Relaxed crystal structures

BiTeO4 (Cc), relaxed in r2SCAN+rVV10:
{"group": "Cc", "cell": {"a": 12.766, "b": 5.542, "c": 10.271, "beta": 114.58}, "sites": [["Bi", "4a", 0, 0.0345, 0], ["Bi", "4a", 0.2283, 0.4596, 0.5894], ["Te", "4a", 0.0025, 0.493, 0.2409], ["Te", "4a", 0.2695, 0.076, 0.8574], ["O", "4a", 0.0758, 0.2833, 0.4036], ["O", "4a", 0.1035, 0.2563, 0.8583], ["O", "4a", 0.1056, 0.3763, 0.1624], ["O", "4a", 0.1856, 0.0985, 0.6516], ["O", "4a", 0.3146, 0.3961, 0.8412], ["O", "4a", 0.3934, 0.0959, 0.3247], ["O", "4a", 0.4032, 0.2585, 0.6299], ["O", "4a", 0.4275, 0.2154, 0.0877]]}

BiNbO4 (Pnna), relaxed in r2SCAN+rVV10:
{"group": "Pnna", "cell": {"a": 5.677, "b": 11.664, "c": 4.988}, "sites": [["Bi", "4c", 0.25, 0, 0.2233], ["Nb", "4d", 0.6533, 0.25, 0.25], ["O", "8e", 0.0831, 0.0988, 0.9161], ["O", "8e", 0.1389, 0.6926, 0.0043]]}

BiPO4 (P3121), relaxed in r2SCAN+rVV10:
{"group": "P3_121", "cell": {"a": 6.961, "c": 6.45}, "sites": [["Bi", "3a", 0.4805, 0, "1/3"], ["P", "3b", 0.4376, 0, "5/6"], ["O", "6c", 0.1243, 0.6241, 0.3268], ["O", "6c", 0.1582, 0.3916, 0.0369]]}

BiO(NO3) (Aem2), relaxed in r2SCAN:
{"group": "Aem2", "cell": {"a": 9.735, "b": 5.776, "c": 5.82}, "sites": [["Bi", "4c", 0.1246, 0.25, 0], ["N", "4c", 0.3512, 0.25, 0.3469], ["O", "4a", 0, 0, 0.2028], ["O", "4c", 0.454, 0.25, 0.4581], ["O", "8d", 0.2906, 0.0629, 0.2812]]}

TlBiF4 (P21/m), relaxed in r2SCAN+rVV10:
{"group": "P2_1/m", "cell": {"a": 6.305, "b": 3.705, "c": 8.222, "beta": 97.46}, "sites": [["Tl", "2e", 0.24, 0.25, 0.0988], ["Bi", "2e", 0.2622, 0.25, 0.6118], ["F", "2e", 0.4771, 0.25, 0.8535], ["F", "2e", 0.4799, 0.25, 0.3859], ["F", "2e", 0.8416, 0.25, 0.2435], ["F", "2e", 0.8777, 0.25, 0.5799]]}

BiZrO3F (P-1), relaxed in r2SCAN+rVV10:
{"group": "P-1", "cell": {"a": 5.643, "b": 8.023, "c": 7.841, "alpha": 99.05, "beta": 87.98, "gamma": 90.7}, "sites": [["Bi", "2i", 0.258, 0.3645, 0.1186], ["Bi", "2i", 0.2949, 0.8706, 0.1546], ["Zr", "2i", 0.2098, 0.2927, 0.6739], ["Zr", "2i", 0.2445, 0.8228, 0.6634], ["O", "2i", 0.0481, 0.1407, 0.1973], ["O", "2i", 0.1123, 0.7824, 0.4197], ["O", "2i", 0.0088, 0.3099, 0.9048], ["F", "2i", 0.1599, 0.5531, 0.6669], ["O", "2i", 0.3481, 0.0616, 0.6597], ["F", "2i", 0.428, 0.3136, 0.4514], ["O", "2i", 0.5333, 0.6394, 0.1409], ["O", "2i", 0.4557, 0.821, 0.8819]]}
